Relaxed structures: Fm-3m Rb2Se(111) on Fd-3m Si(111)

4 cells of Rb2Se(111) on 9 of Si(111), with [01-1] along [10-1]; the film is strained by +1.9% and +1.9% in the plane and −1.6% along its normal. The learned potential PET-MAD placed the film on the substrate, for up to three pairs of terminations. DFT then relaxed up to 6 Å on each side of the interface, with the rest of the substrate held and the rest of the film rigid, and the same atoms of each slab alone.

The strained slab of Fm-3m Rb2Se(111) alone (32 Rb and 16 Se atoms), relaxed in r2SCAN+rVV10:
48
Lattice="11.5209 0 0 -5.7604 9.9774 0 0 0 30.24" pbc="T T F"
Rb 4.315 2.518 7.144
Rb -4.331 7.51 7.143
Rb 1.44 7.509 7.15
Rb -1.435 2.527 7.163
Se 1.432 4.181 8.28
Se 7.181 4.181 8.283
Se -1.444 9.164 8.277
Se 4.317 9.172 8.284
Rb 1.445 0.849 9.437
Rb 7.197 0.854 9.433
Rb -1.456 5.835 9.432
Rb 4.317 5.843 9.436
Rb 1.454 4.172 11.749
Rb 7.214 4.172 11.749
Rb -1.426 9.161 11.749
Rb 4.334 9.161 11.749
Se 1.454 0.846 12.856
Se 7.215 0.846 12.856
Se -1.426 5.834 12.856
Se 4.334 5.834 12.856
Rb -1.426 2.509 13.964
Rb 4.334 2.509 13.964
Rb -4.306 7.497 13.964
Rb 1.454 7.497 13.964
Rb 1.454 0.846 16.292
Rb 7.214 0.846 16.292
Rb -1.426 5.835 16.292
Rb 4.334 5.835 16.292
Se -1.426 2.508 17.399
Se 4.334 2.508 17.399
Se -4.306 7.497 17.399
Se 1.454 7.497 17.399
Rb 1.454 4.172 18.506
Rb 7.215 4.172 18.506
Rb -1.426 9.16 18.506
Rb 4.334 9.16 18.506
Rb -1.433 2.508 20.822
Rb 4.327 2.508 20.822
Rb -4.314 7.497 20.822
Rb 1.447 7.497 20.822
Se 1.441 4.17 21.981
Se 7.202 4.17 21.981
Se -1.439 9.159 21.981
Se 4.321 9.159 21.981
Rb 1.444 0.844 23.098
Rb 7.204 0.844 23.098
Rb -1.436 5.833 23.098
Rb 4.324 5.833 23.098
